Relaxed point defects in Sr4Sn4O11 (P1)

Each is one defect in a periodic cell, named by the atoms that it adds and removes. Nearby atoms may have rearranged, and its site needn't be the most stable one. Unless it was free, the lattice is the bulk crystal's, which may come from another functional.

One interstitial Li atom (LiO44Sn16Sr16, charge +1), loosely relaxed in r2SCAN:
77
Lattice="-5.5398 5.6351 -8.1771 0.382 11.3941 0.0381 11.4945 -0.0177 -0.0349" pbc="T T T"
O 2.691 5.999 -8.169
O 0.716 8.667 -8.182
Sr 5.985 5.703 -8.113
Sr 0.076 5.856 -8.099
O -2.963 6.035 -8.084
O -5.006 8.661 -8.143
Sr -2.499 8.74 -8.123
Sr 3.227 8.702 -8.101
Sr -5.286 11.311 -8.104
Sr 0.436 11.37 -8.133
O 3.03 11.483 -8.084
O -2.788 11.679 -8.079
O -4.892 14.417 -8.108
Sr -2.364 14.38 -8.076
Sr 3.742 13.9 -7.964
O -1.146 9.998 -6.462
O 4.812 7.067 -6.395
O 4.57 9.886 -6.379
O -0.672 12.858 -6.433
O 4.697 15.574 -6.394
O -0.977 15.662 -6.436
O -0.983 7.179 -6.325
O 5.098 12.695 -6.311
Sn 3.125 5.865 -6.166
Sn 0.636 14.43 -6.155
Sn -2.605 5.9 -6.096
Sn 6.127 8.647 -6.103
Sn 0.361 8.703 -6.087
Sn 3.353 11.491 -6.072
Sn -2.372 11.602 -6.108
Sn 6.333 14.379 -6.065
O 7.24 4.588 -5.912
O 1.685 10.268 -5.861
O 7.468 10.256 -5.891
O 1.47 4.644 -5.833
O 1.93 7.478 -5.751
O 2.237 13.19 -5.836
O 7.658 7.422 -5.657
O -3.554 13.203 -5.686
Sr -2.632 3.281 -4.152
O 3.529 5.748 -4.161
O -0.079 2.925 -4.1
O 5.542 2.96 -4.088
Sr 3.004 3.269 -4.113
O -2.147 5.7 -4.132
Sr 5.972 5.95 -4.101
Sr 0.289 5.975 -4.058
Sr 3.187 8.859 -4.062
Sr -2.555 8.958 -4.064
O -1.892 11.407 -4.148
O 3.685 11.358 -4.092
Sr 0.54 11.691 -4.132
Sr 6.147 11.651 -4.129
O 5.725 8.637 -4.044
O -0.013 8.654 -4.021
O 7.288 4.425 -2.353
O 7.385 10.27 -2.409
O 1.543 4.463 -2.243
O 1.669 10.156 -2.238
Sn 9.089 11.931 -2.208
Sn 8.798 5.998 -2.111
Sn 3.052 6.099 -2.053
Sn 0.128 3.06 -2.023
Sn 5.815 3.115 -2.044
Sn 0.185 8.849 -1.975
Sn 5.99 8.865 -2.007
Sn 3.199 11.779 -2.024
O 4.743 1.442 -1.879
O -0.445 12.69 -1.85
O 10.037 4.277 -1.803
O 4.315 4.434 -1.731
O -0.756 7.091 -1.73
O 5.008 7.155 -1.737
O 10.015 9.996 -1.666
O 4.438 10.1 -1.632
Li 8.141 10.169 -0.77
O 6.763 8.958 -0.037

One interstitial Li atom (LiO44Sn16Sr16, charge -1), loosely relaxed in r2SCAN:
77
Lattice="-5.5398 5.6351 -8.1771 0.382 11.3941 0.0381 11.4945 -0.0177 -0.0349" pbc="T T T"
O 2.807 6.049 -8.153
O 0.801 8.608 -8.166
Sr 0.299 5.811 -8.109
O -3.121 5.963 -8.109
Sr -2.509 8.657 -8.11
O -5.01 8.76 -8.099
Sr 0.447 11.317 -8.121
Sr 6.17 11.325 -8.137
O 2.96 11.558 -8.125
O -2.807 11.728 -8.018
Sr -2.264 14.301 -8.001
O -4.741 14.492 -7.996
O -1.15 9.995 -6.576
O 4.849 7.082 -6.454
O -1.003 7.158 -6.466
O -0.957 15.727 -6.524
O 4.537 9.93 -6.37
O 5.079 12.749 -6.369
O -0.683 12.876 -6.372
O 4.742 15.608 -6.406
Sn 3.183 5.906 -6.157
Sn 3.354 11.589 -6.16
Sn 0.616 14.503 -6.203
Sn -2.625 5.876 -6.131
Sn 0.345 8.703 -6.103
Sn 6.114 8.651 -6.101
Sn -2.374 11.558 -6.046
Sn 6.356 14.376 -6.039
O 1.492 4.704 -5.929
O 1.645 10.354 -5.873
O 2.221 13.281 -5.881
O 7.319 4.517 -5.754
O 7.466 10.235 -5.815
O 7.655 7.408 -5.67
O 1.949 7.502 -5.725
O 7.919 13.107 -5.545
Sr 0.681 12.051 -4.282
O -0.063 3.134 -4.174
O -2.113 5.728 -4.163
O 3.591 5.713 -4.185
O 5.486 2.925 -4.072
Sr 3.018 3.28 -4.136
Sr 0.293 5.947 -4.097
Sr 6.032 5.917 -4.082
O -0.133 8.647 -4.12
O 5.658 8.611 -4.077
Sr 8.879 8.796 -4.053
Sr 3.142 8.997 -4.098
O -1.754 11.302 -4.122
O 3.6 11.526 -4.144
Sr 6.098 11.642 -4.136
Sr -2.608 3.239 -4.01
Li -0.477 10.22 -3.177
O 7.365 10.177 -2.442
O 1.396 10.537 -2.394
O 7.34 4.321 -2.318
O 1.557 4.584 -2.244
Sn 8.828 6.038 -2.088
Sn 8.916 11.727 -2.1
Sn 5.874 2.983 -2.03
Sn 0.2 3.079 -2.014
Sn 3.168 6.003 -2.037
Sn 5.954 8.826 -2.026
Sn 3.125 11.761 -2.01
O 4.778 1.299 -1.852
O -1.138 1.561 -1.92
Sn 0.706 8.444 -1.911
O 10.119 4.375 -1.794
O 5.116 7.042 -1.775
O 4.252 9.946 -1.801
O 4.353 4.272 -1.696
O 10.113 10.078 -1.712
O 10.569 7.175 -1.64
Sr 11.735 11.376 -0.117
Sr 8.857 3.042 -0.022
Sr 9.12 8.657 0.002
O 6.547 8.914 -0.044

One interstitial Li atom (LiO44Sn16Sr16, atomic moments summing to 0.9 μB), loosely relaxed in r2SCAN:
77
Lattice="-5.5398 5.6351 -8.1771 0.382 11.3941 0.0381 11.4945 -0.0177 -0.0349" pbc="T T T"
O 0.789 8.622 -8.162
Sr 3.313 8.683 -8.188
Sr 3.581 14.311 -8.168
Sr 0.287 5.804 -8.129
O -3.09 5.938 -8.113
O 2.798 6.067 -8.135
Sr -2.469 8.611 -8.125
O -4.987 8.766 -8.11
Sr 0.448 11.342 -8.144
Sr 6.158 11.335 -8.143
O 2.986 11.566 -8.13
O -2.792 11.723 -8.085
O -4.756 14.46 -8.061
Sr -2.252 14.331 -7.991
O -1.15 9.987 -6.569
O -0.939 15.729 -6.483
O -0.977 7.145 -6.421
O 4.849 7.083 -6.417
O 4.547 9.928 -6.352
O 5.074 12.764 -6.372
O -0.681 12.856 -6.365
O 4.754 15.632 -6.347
Sn 3.357 11.588 -6.158
Sn 0.621 14.485 -6.193
Sn -2.622 5.876 -6.13
Sn 3.17 5.921 -6.14
Sn 0.353 8.709 -6.086
Sn 6.137 8.659 -6.117
Sn -2.364 11.552 -6.064
Sn 6.365 14.371 -6.072
O 1.52 4.679 -5.937
O 1.652 10.348 -5.88
O 2.22 13.267 -5.866
O 7.312 4.52 -5.801
O 7.47 10.259 -5.829
O 7.678 7.424 -5.7
O 1.939 7.502 -5.704
O 7.94 13.117 -5.623
Sr 0.685 12.024 -4.266
O -0.064 3.13 -4.167
O 5.533 2.926 -4.08
Sr 3.045 3.266 -4.138
O -2.171 5.732 -4.144
O 3.533 5.792 -4.107
Sr 0.25 5.907 -4.15
Sr 6.017 5.902 -4.118
O -0.098 8.644 -4.059
O 5.717 8.59 -4.073
Sr 3.217 8.979 -4.144
O -1.775 11.304 -4.117
O 3.608 11.523 -4.141
Sr 6.108 11.65 -4.141
Sr -2.62 3.231 -4.023
Sr 8.862 8.807 -4.027
Li -0.508 10.232 -3.143
O 7.327 10.228 -2.404
O 1.396 10.393 -2.382
O 7.321 4.391 -2.309
O 1.553 4.636 -2.267
Sn 8.825 6.031 -2.085
Sn 8.908 11.74 -2.08
Sn 5.895 2.99 -2.03
Sn 0.205 3.077 -2.017
Sn 3.14 5.963 -2.008
Sn 0.751 8.392 -1.971
Sn 5.962 8.803 -2.025
Sn 3.142 11.73 -2.012
O -1.131 1.546 -1.914
O 4.695 1.37 -1.82
O 10.127 4.378 -1.789
O 4.908 7.1 -1.751
O 4.28 9.957 -1.806
O 4.357 4.297 -1.718
O -0.896 7.206 -1.659
O 10.077 10.095 -1.692
Sr 11.738 11.368 -0.117
O 6.526 8.854 -0.041
